Relaxed point defects in GaSb (F-43m)

Each is one defect in a periodic cell, named by the atoms that it adds and removes. Nearby atoms may have rearranged, and its site needn't be the most stable one. Unless it was free, the lattice is the bulk crystal's, which may come from another functional.

In in place of one Sb atom (Ga64InSb63, charge -2), relaxed in r2SCAN+rVV10:
128
Lattice="-12.207 0 12.207 0 12.207 12.207 -12.207 12.207 0" pbc="T T T"
Ga -12.214 9.18 3.061
Ga -15.239 12.199 3.059
Sb -4.576 4.581 4.577
Sb -7.631 7.638 4.576
Sb -10.656 10.689 4.574
Sb -13.744 13.757 4.586
Ga -9.16 3.046 6.112
Ga -12.212 6.099 6.111
Ga -6.109 6.102 6.099
Ga -9.178 9.157 6.101
Ga -12.213 12.2 6.081
Ga -15.267 15.244 6.108
Sb -7.63 4.58 7.633
Sb -10.681 7.63 7.63
Sb -4.577 7.634 7.629
Sb -13.73 10.678 7.63
Sb -7.628 10.684 7.618
Sb -16.785 13.73 7.629
Sb -10.682 13.732 7.614
Sb -13.735 16.789 7.624
Ga -9.159 12.207 9.144
Ga -18.307 15.242 9.149
Ga -12.205 15.253 9.145
Ga -12.206 3.046 9.192
Ga -9.178 6.101 9.154
Ga -12.213 9.143 9.158
Ga -6.107 9.163 9.159
Ga -21.357 12.199 9.178
Ga -15.261 12.198 9.153
Ga -15.254 18.309 9.16
Sb -10.642 4.568 10.689
Sb -13.723 7.612 10.691
Sb -7.627 7.623 10.677
Sb -16.784 10.678 10.684
Sb -10.68 10.679 10.68
Sb -4.568 10.684 10.68
Sb -13.734 13.734 10.679
Sb -7.628 13.731 10.679
Sb -19.829 13.756 10.673
Sb -16.79 16.788 10.679
Sb -10.683 16.786 10.678
Sb -13.732 19.845 10.682
Ga -15.225 3.048 12.208
Ga -12.202 6.062 12.211
Ga -15.255 9.143 12.201
Ga -9.157 9.143 12.207
Ga -21.353 9.179 12.2
Ga -18.333 12.199 12.201
Ga -12.208 12.203 12.206
Ga -6.096 12.206 12.21
Ga -15.269 15.253 12.209
Ga -9.153 15.258 12.204
Ga -18.308 18.311 12.226
Ga -12.203 18.318 12.212
Ga -15.257 21.363 12.228
Ga -24.345 12.253 12.279
Ga -21.402 15.19 12.252
Sb -16.784 7.63 13.733
Sb -10.682 7.619 13.731
Sb -13.734 10.679 13.733
Sb -7.629 10.677 13.732
Sb -16.8 13.732 13.732
Sb -10.681 13.734 13.733
Sb -4.565 13.732 13.733
In -22.888 13.758 13.733
Sb -19.841 16.781 13.695
Sb -13.736 16.786 13.731
Sb -7.628 16.786 13.734
Sb -16.785 19.837 13.733
Sb -10.682 19.857 13.733
Sb -13.732 22.893 13.71
Sb -13.727 4.57 13.77
Sb -19.839 10.687 13.759
Ga -15.26 6.102 15.238
Ga -18.312 9.156 15.237
Ga -21.431 12.257 15.189
Ga -24.374 15.188 15.216
Ga -12.206 9.143 15.257
Ga -15.269 12.207 15.255
Ga -9.154 12.202 15.26
Ga -18.348 15.255 15.257
Ga -12.21 15.258 15.261
Ga -6.096 15.253 15.255
Ga -21.369 18.271 15.251
Ga -15.267 18.307 15.266
Ga -9.161 18.319 15.253
Ga -18.313 21.35 15.266
Sb -13.736 7.624 16.787
Sb -16.795 10.684 16.786
Sb -10.681 10.677 16.786
Sb -19.851 13.696 16.769
Sb -13.735 13.731 16.786
Sb -7.629 13.734 16.785
Sb -22.927 16.78 16.776
Sb -16.794 16.772 16.778
Sb -10.68 16.785 16.786
Sb -19.847 19.819 16.774
Sb -13.732 19.833 16.785
Sb -16.786 22.885 16.784
Ga -15.254 9.164 18.307
Ga -18.314 12.235 18.307
Ga -12.204 12.207 18.318
Ga -21.365 15.255 18.271
Ga -15.263 15.261 18.314
Ga -24.393 18.31 18.311
Ga -18.312 18.303 18.308
Ga -21.355 21.35 18.308
Ga -15.261 21.355 18.313
Ga -18.31 24.406 18.312
Sb -13.733 10.684 19.846
Sb -16.783 13.731 19.838
Sb -19.844 16.772 19.825
Sb -13.725 16.772 19.846
Sb -22.889 19.837 19.835
Sb -16.784 19.828 19.837
Sb -19.838 22.886 19.836
Sb -10.681 13.731 19.85
Ga -15.253 12.234 21.368
Ga -18.309 15.261 21.357
Ga -21.355 18.307 21.353
Ga -15.256 18.302 21.364
Ga -24.393 21.362 21.364
Ga -18.309 21.355 21.36
Sb -13.717 13.696 22.906
Sb -16.777 16.774 22.894
Sb -19.837 19.833 22.889
Sb -22.913 22.893 22.892
Ga -18.304 18.307 24.409

In in place of one Sb atom (Ga64InSb63), relaxed in r2SCAN+rVV10:
128
Lattice="-12.207 0 12.207 0 12.207 12.207 -12.207 12.207 0" pbc="T T T"
Ga -15.227 12.206 3.024
Ga -6.105 9.144 3.051
Ga -12.209 9.174 3.051
Sb -13.675 13.746 4.516
Sb -4.573 4.565 4.568
Sb -7.625 7.616 4.582
Sb -10.649 10.663 4.576
Ga -6.101 6.093 6.105
Ga -9.157 9.143 6.104
Ga -12.188 12.205 6.072
Ga -15.238 15.252 6.083
Sb -7.639 4.566 7.632
Sb -10.688 7.63 7.625
Sb -4.579 7.623 7.628
Sb -13.734 10.695 7.609
Sb -7.625 10.669 7.62
Sb -16.787 13.714 7.627
Sb -10.678 13.728 7.622
Sb -13.726 16.774 7.624
Ga -9.162 6.119 9.139
Ga -12.211 9.169 9.138
Ga -9.151 12.201 9.146
Ga -3.058 6.093 9.153
Ga -6.106 9.154 9.157
Ga -15.256 12.203 9.16
Ga -18.333 15.251 9.173
Ga -12.198 15.253 9.155
Ga -12.207 21.349 9.15
Sb -10.698 4.597 10.659
Sb -7.634 7.619 10.681
Sb -13.749 7.654 10.665
Sb -16.808 10.695 10.682
Sb -10.679 10.679 10.677
Sb -4.57 10.671 10.675
Sb -19.901 13.743 10.736
Sb -13.729 13.732 10.684
Sb -7.626 13.728 10.676
Sb -16.793 16.771 10.69
Sb -10.678 16.786 10.681
Sb -13.741 19.826 10.673
Ga -12.229 6.128 12.186
Ga -6.094 6.119 12.211
Ga -21.361 9.174 12.206
Ga -15.276 9.17 12.203
Ga -9.159 9.153 12.208
Ga -18.346 12.206 12.229
Ga -12.205 12.202 12.209
Ga -6.096 12.202 12.2
Ga -24.367 12.255 12.239
Ga -15.259 15.252 12.217
Ga -9.153 15.256 12.202
Ga -12.207 18.313 12.206
Ga -15.261 21.351 12.207
Ga -9.226 3.139 12.258
Sb -13.749 4.594 13.72
Sb -16.788 7.631 13.726
Sb -10.683 7.62 13.732
Sb -13.737 10.679 13.735
Sb -7.628 10.681 13.728
In -22.892 13.694 13.736
Sb -16.793 13.729 13.736
Sb -10.682 13.733 13.732
Sb -4.572 13.73 13.727
Sb -19.826 16.797 13.739
Sb -13.733 16.786 13.735
Sb -7.633 16.787 13.728
Sb -16.784 19.836 13.741
Sb -10.684 19.84 13.729
Sb -13.728 22.872 13.695
Sb -19.843 10.667 13.768
Ga -12.142 3.145 15.199
Ga -21.411 12.252 15.221
Ga -6.107 15.254 15.246
Ga -15.273 6.118 15.252
Ga -12.206 9.153 15.256
Ga -6.092 9.17 15.258
Ga -15.268 12.201 15.264
Ga -9.158 12.203 15.256
Ga -18.331 15.239 15.276
Ga -12.212 15.255 15.261
Ga -21.346 18.329 15.274
Ga -15.265 18.306 15.265
Ga -9.162 18.315 15.253
Sb -13.733 7.619 16.781
Sb -16.795 10.67 16.79
Sb -10.686 10.68 16.786
Sb -19.833 13.682 16.791
Sb -13.738 13.728 16.788
Sb -7.634 13.733 16.78
Sb -22.877 16.805 16.806
Sb -16.792 16.776 16.785
Sb -10.686 16.787 16.781
Sb -13.73 19.831 16.779
Sb -19.825 19.859 16.792
Sb -16.765 22.902 16.777
Ga -12.203 6.121 18.324
Ga -15.258 9.154 18.307
Ga -9.156 9.165 18.318
Ga -18.302 12.212 18.32
Ga -12.214 12.202 18.317
Ga -6.11 12.201 18.302
Ga -21.343 15.24 18.296
Ga -15.267 15.255 18.314
Ga -9.168 15.253 18.307
Ga -18.312 18.309 18.309
Ga -12.213 18.309 18.313
Ga -15.256 21.361 18.303
Sb -13.74 10.67 19.844
Sb -16.786 13.728 19.835
Sb -10.686 13.729 19.841
Sb -19.835 16.778 19.833
Sb -13.735 16.778 19.837
Sb -22.881 19.836 19.838
Sb -16.787 19.837 19.834
Sb -19.841 22.896 19.849
Ga -15.27 12.213 21.35
Ga -12.23 15.241 21.374
Ga -18.306 15.256 21.357
Ga -21.357 18.307 21.358
Ga -15.264 18.308 21.356
Ga -18.317 21.361 21.365
Ga -21.386 24.408 21.387
Sb -13.74 13.683 22.88
Sb -16.781 16.778 22.887
Sb -19.842 19.831 22.892
Sb -22.923 22.866 22.886
Ga -15.243 15.241 24.393
Ga -18.307 18.308 24.409

In in place of one Sb atom (Ga64InSb63, charge -1, atomic moments summing to 0.6 μB), relaxed in r2SCAN+rVV10:
128
Lattice="-12.207 0 12.207 0 12.207 12.207 -12.207 12.207 0" pbc="T T T"
Ga -15.237 12.199 3.042
Ga -12.211 9.176 3.059
Sb -4.575 4.572 4.575
Sb -7.629 7.626 4.578
Sb -10.651 10.675 4.58
Sb -13.705 13.743 4.551
Ga -12.211 6.1 6.109
Ga -6.105 6.1 6.102
Ga -9.166 9.148 6.106
Ga -12.199 12.198 6.084
Ga -15.247 15.251 6.094
Sb -7.632 4.572 7.633
Sb -10.681 7.627 7.632
Sb -4.578 7.629 7.63
Sb -13.73 10.682 7.626
Sb -7.627 10.677 7.623
Sb -16.784 13.729 7.631
Sb -10.677 13.731 7.62
Sb -13.73 16.78 7.628
Ga -9.155 12.204 9.148
Ga -12.217 3.04 9.181
Ga -9.167 6.107 9.151
Ga -12.209 9.151 9.153
Ga -6.106 9.161 9.16
Ga -21.372 12.199 9.178
Ga -15.259 12.199 9.156
Ga -18.321 15.251 9.168
Ga -12.201 15.25 9.151
Ga -15.258 18.307 9.158
Sb -10.672 4.582 10.678
Sb -13.733 7.631 10.681
Sb -7.63 7.624 10.681
Sb -16.789 10.682 10.685
Sb -10.679 10.678 10.681
Sb -4.572 10.679 10.682
Sb -19.865 13.744 10.711
Sb -13.733 13.732 10.681
Sb -7.627 13.73 10.679
Sb -16.787 16.78 10.686
Sb -10.68 16.783 10.679
Sb -13.733 19.832 10.682
Ga -15.234 3.039 12.198
Ga -18.306 6.1 12.204
Ga -12.212 6.095 12.202
Ga -9.158 9.148 12.21
Ga -21.355 9.177 12.204
Ga -15.262 9.151 12.206
Ga -18.331 12.199 12.217
Ga -12.207 12.203 12.207
Ga -6.099 12.205 12.208
Ga -15.263 15.25 12.214
Ga -9.152 15.256 12.205
Ga -18.307 18.315 12.218
Ga -12.202 18.312 12.213
Ga -15.259 21.355 12.217
Ga -9.207 3.067 12.259
Ga -24.359 12.249 12.258
Sb -13.735 4.58 13.742
Sb -16.783 7.627 13.733
Sb -10.68 7.619 13.734
Sb -13.733 10.678 13.735
Sb -7.629 10.677 13.733
In -22.889 13.721 13.734
Sb -16.795 13.731 13.738
Sb -10.681 13.732 13.734
Sb -4.568 13.731 13.73
Sb -19.833 16.79 13.728
Sb -13.735 16.783 13.734
Sb -7.627 16.783 13.734
Sb -16.787 19.834 13.733
Sb -10.681 19.849 13.734
Sb -13.732 22.881 13.704
Sb -19.837 10.678 13.765
Ga -12.154 3.066 15.212
Ga -15.263 6.106 15.247
Ga -18.31 9.149 15.248
Ga -21.417 12.251 15.21
Ga -12.205 9.148 15.257
Ga -15.266 12.204 15.26
Ga -9.155 12.202 15.259
Ga -18.335 15.247 15.272
Ga -6.099 15.249 15.253
Ga -12.21 15.256 15.263
Ga -21.356 18.304 15.267
Ga -15.264 18.308 15.265
Ga -9.161 18.313 15.254
Ga -18.306 21.36 15.263
Sb -13.733 7.624 16.784
Sb -16.791 10.677 16.787
Sb -10.681 10.677 16.786
Sb -19.839 13.69 16.783
Sb -13.736 13.73 16.788
Sb -7.629 13.731 16.785
Sb -22.896 16.791 16.792
Sb -16.789 16.777 16.783
Sb -10.68 16.783 16.787
Sb -19.834 19.84 16.788
Sb -13.732 19.835 16.785
Sb -16.779 22.891 16.784
Ga -15.255 9.161 18.309
Ga -18.307 12.223 18.315
Ga -12.206 12.205 18.316
Ga -21.35 15.247 18.286
Ga -9.161 15.249 18.315
Ga -15.262 15.259 18.316
Ga -24.404 18.316 18.316
Ga -18.311 18.305 18.31
Ga -21.358 21.36 18.315
Ga -15.26 21.357 18.313
Ga -18.31 24.409 18.312
Sb -13.733 10.679 19.843
Sb -16.783 13.727 19.838
Sb -10.685 13.731 19.847
Sb -19.839 16.777 19.832
Sb -13.729 16.777 19.843
Sb -22.888 19.834 19.835
Sb -16.784 19.83 19.837
Sb -19.838 22.891 19.843
Ga -15.26 12.223 21.361
Ga -18.306 15.258 21.359
Ga -21.356 18.308 21.357
Ga -15.257 18.304 21.364
Ga -24.403 21.354 21.362
Ga -18.309 21.357 21.362
Sb -13.728 13.69 22.894
Sb -16.779 16.776 22.893
Sb -19.836 19.835 22.89
Sb -22.917 22.88 22.888
